Relaxed surfaces of EuScSb (I4/mmm)

Miller indices refer to the conventional cell with roughly a = 4.6 Å, c = 16.8 Å. A slab's termination, or an adsorbate's site, needn't be the most stable one. Unless it was free, the lattice is the bulk crystal's, which may come from another functional.

A (001) slab (4 Eu, 4 Sb and 4 Sc atoms, net moment 32 μB), relaxed in r2SCAN+rVV10:
12
Lattice="4.5225 0 0 0 4.5225 0 0 0 29.4956" pbc="T T F"
Eu 0 0 7.802
Sb 2.261 2.261 8.544
Sc 2.261 0 10.627
Sc 0 2.261 10.627
Sb 2.261 2.261 12.659
Eu 0 0 13.522
Eu 2.261 2.261 15.973
Sb 0 0 16.837
Sc 2.261 0 18.869
Sc 0 2.261 18.869
Sb 0 0 20.951
Eu 2.261 2.261 21.694

A (112) slab (8 Eu, 8 Sb and 8 Sc atoms, net moment 66 μB), relaxed in r2SCAN+rVV10:
24
Lattice="6.3958 0 0 0 8.8452 0 0 0 25.9117" pbc="T T F"
Sb 0 0.674 7.726
Eu 3.198 1.485 8.039
Sc 1.558 7.158 8.563
Sc 4.838 7.158 8.563
Eu 0 3.827 8.91
Sb 3.198 4.676 9.129
Sb 3.198 8.454 10.76
Eu 0 0.392 11.037
Sc 1.603 5.96 11.468
Sc 4.793 5.96 11.468
Eu 3.198 2.718 11.879
Sb 0 3.484 12.194
Sb 0 7.27 13.718
Eu 3.198 8.035 14.033
Sc 1.603 4.794 14.444
Sc 4.793 4.794 14.444
Eu 0 1.516 14.875
Sb 3.198 2.3 15.151
Sb 3.198 6.077 16.783
Eu 0 6.927 17.001
Sc 1.558 3.595 17.348
Sc 4.838 3.595 17.348
Eu 3.198 0.423 17.873
Sb 0 1.234 18.186

A (100) slab (10 Eu, 10 Sb and 10 Sc atoms, net moment 80.5 μB), relaxed in r2SCAN+rVV10:
30
Lattice="4.5225 0 0 0 16.4938 0 0 0 24.505" pbc="T T F"
Eu 0 2.878 7.598
Sc 2.261 8.247 7.592
Eu 0 13.616 7.598
Sc 2.261 0 7.717
Sb 0 6.248 7.766
Sb 0 10.246 7.766
Sc 0 0 9.971
Sb 2.261 2.061 9.95
Eu 2.261 5.386 9.959
Sc 0 8.247 9.985
Eu 2.261 11.107 9.959
Sb 2.261 14.433 9.95
Sc 2.261 0 12.253
Eu 0 2.875 12.253
Sb 0 6.209 12.253
Sc 2.261 8.247 12.253
Sb 0 10.285 12.253
Eu 0 13.619 12.253
Sc 0 0 14.534
Eu 2.261 5.386 14.546
Sc 0 8.247 14.52
Eu 2.261 11.107 14.546
Sb 2.261 2.061 14.555
Sb 2.261 14.433 14.555
Sb 0 6.248 16.739
Sb 0 10.246 16.739
Sc 2.261 0 16.788
Eu 0 2.878 16.907
Sc 2.261 8.247 16.913
Eu 0 13.616 16.907

A (107) slab (10 Eu, 10 Sb and 10 Sc atoms, net moment 80.3 μB), relaxed in r2SCAN+rVV10 with the first 13 atoms held:
30
Lattice="4.5225 0 0 -2.2613 17.8483 0 0 0 27.4359" pbc="T T F"
Sc 0 17.648 11.628
Sb 2.261 12.695 11.909
Eu 0 10.295 12.196
Sc 2.261 15.643 12.673
Eu 2.261 3.142 13.15
Sb 0 0.742 13.437
Sc 0 13.637 13.718
Sb 2.261 8.684 13.999
Eu 0 6.284 14.286
Sc 2.261 11.632 14.763
Eu 0 16.98 15.24
Sb 2.261 14.58 15.527
Sc 0 9.626 15.808
Sb 0 2.775 7.813
Eu 2.261 0.511 8.027
Sc 2.261 3.754 9.419
Sb 2.261 16.667 9.795
Eu 0 14.319 10.183
Sc 0 1.788 10.601
Eu 2.261 7.114 11.124
Sb 0 4.75 11.287
Sb 2.261 4.662 16.05
Eu 0 2.298 16.411
Sc 2.261 7.605 16.831
Eu 0 12.94 17.262
Sb 2.261 10.575 17.663
Sc 0 5.626 17.883
Sc 2.261 3.708 18.871
Eu 0 8.848 19.374
Sb 2.261 6.516 19.643

A (101) slab (6 Eu, 6 Sb and 6 Sc atoms, net moment 48.1 μB), relaxed in r2SCAN+rVV10 with the first 6 atoms held:
18
Lattice="4.5225 0 0 -2.2613 8.5513 0 0 0 27.6685" pbc="T T F"
Eu 2.261 3.368 12.092
Sc 0 6.16 12.857
Eu 0 0.399 13.622
Sb 0 3.595 14.498
Sc 2.261 5.562 15.038
Sb 0 7.528 15.577
Eu 2.261 4.658 7.757
Sc 0 7.335 8.512
Eu 0 1.563 9.229
Sb 0 4.775 10.144
Sc 2.261 6.754 10.672
Sb 2.261 0.178 11.208
Eu 2.261 2.157 16.447
Sc 0 4.939 17.245
Eu 2.261 7.688 18.263
Sb 0 2.372 18.721
Sc 2.261 4.191 19.545
Sb 0 6.083 19.898
